Relaxed surfaces of Cs2ZrTe3O12 (R-3m)

Miller indices refer to the conventional cell with roughly a = 7.4 Å, c = 18.5 Å. A slab's termination, or an adsorbate's site, needn't be the most stable one. Unless it was free, the lattice is the bulk crystal's, which may come from another functional.

A (0001) slab with Te6O14 beyond the crystal's formula (Cs8O62Te18Zr4), relaxed in r2SCAN+rVV10:
92
Lattice="7.2346 0 0 0 12.5308 0 0 0 32.1847" pbc="T T F"
O 2.53 6.4 8.644
O 5.743 3.944 9.271
O 5.274 10.119 9.323
O 1.486 3.775 9.443
O 5.691 0.858 9.553
Te 0 2.457 9.583
O 1.705 9.988 9.653
O 3.439 12.12 9.693
O 7.23 6.15 9.849
O 1.398 0.974 9.921
Te 3.313 8.415 9.86
Te 1.856 5.542 10.122
O 4.994 7.295 10.158
Te 5.284 11.707 10.185
Te 5.459 5.486 10.27
Te 1.694 11.701 10.347
O 3.668 4.905 10.622
O 7.107 11.467 10.871
O 2.22 7.295 11.016
O 7.014 2.658 11.45
O 3.727 9.261 11.541
O 1.457 4.96 11.878
O 4.902 11.81 12.001
Cs 3.608 2.206 12.137
O 5.794 5.254 12.059
O 2.102 11.673 12.138
Cs 7.056 8.501 12.245
Zr 0.027 4.09 13.007
Zr 3.61 10.553 13.098
Cs 3.511 6.31 13.825
Cs 7.154 0.068 13.978
O 1.421 3.234 14.249
O 0.054 5.821 14.19
O 5.822 3.219 14.253
O 2.166 9.652 14.266
O 5.063 9.698 14.273
O 3.644 12.182 14.374
O 3.615 3.672 15.634
O 5.836 7.565 15.596
O 1.41 7.557 15.653
O 7.232 10.023 15.745
O 2.161 1.256 15.819
O 5.075 1.25 15.863
Te 0.001 6.256 15.992
Te 1.809 3.133 16.092
Te 5.426 3.133 16.092
Te 1.809 9.398 16.092
Te 5.426 9.398 16.092
Te 3.616 0.009 16.192
O 5.777 5.016 16.321
O 1.456 5.009 16.366
O 3.62 8.774 16.44
O 2.207 11.239 16.532
O 0.003 2.593 16.551
O 5.016 11.231 16.588
O 7.208 6.614 17.81
O 2.196 3.031 17.935
O 5.03 3.046 17.932
O 1.451 9.144 17.919
O 5.789 9.098 17.911
O 3.563 0.444 17.994
Cs 3.698 6.198 18.207
Cs 0.106 12.486 18.36
Zr 0.007 8.244 19.086
Zr 3.591 2.176 19.178
Cs 3.796 10.295 19.939
Cs 0.01 4.059 20.047
O 1.515 7.123 20.047
O 5.058 1.012 20.126
O 5.95 6.986 20.184
O 2.16 1.306 20.307
O 7.124 9.535 20.644
O 3.838 3.608 20.735
O 1.397 11.501 21.168
O 3.745 7.33 21.314
O 7.184 1.36 21.563
Te 1.923 7.095 21.837
Te 5.392 0.779 21.915
Te 5.568 7.089 22
O 5.858 11.501 22.027
Te 1.762 0.723 22.063
O 3.622 0.115 22.336
O 2.219 5.291 22.263
Te 0.305 10.381 22.324
O 0.178 6.677 22.492
O 1.912 8.808 22.531
Te 3.617 3.808 22.602
O 5.161 5.407 22.631
O 2.132 2.49 22.741
O 5.108 2.322 22.914
O 5.578 8.677 22.861
O 1.087 12.396 23.54
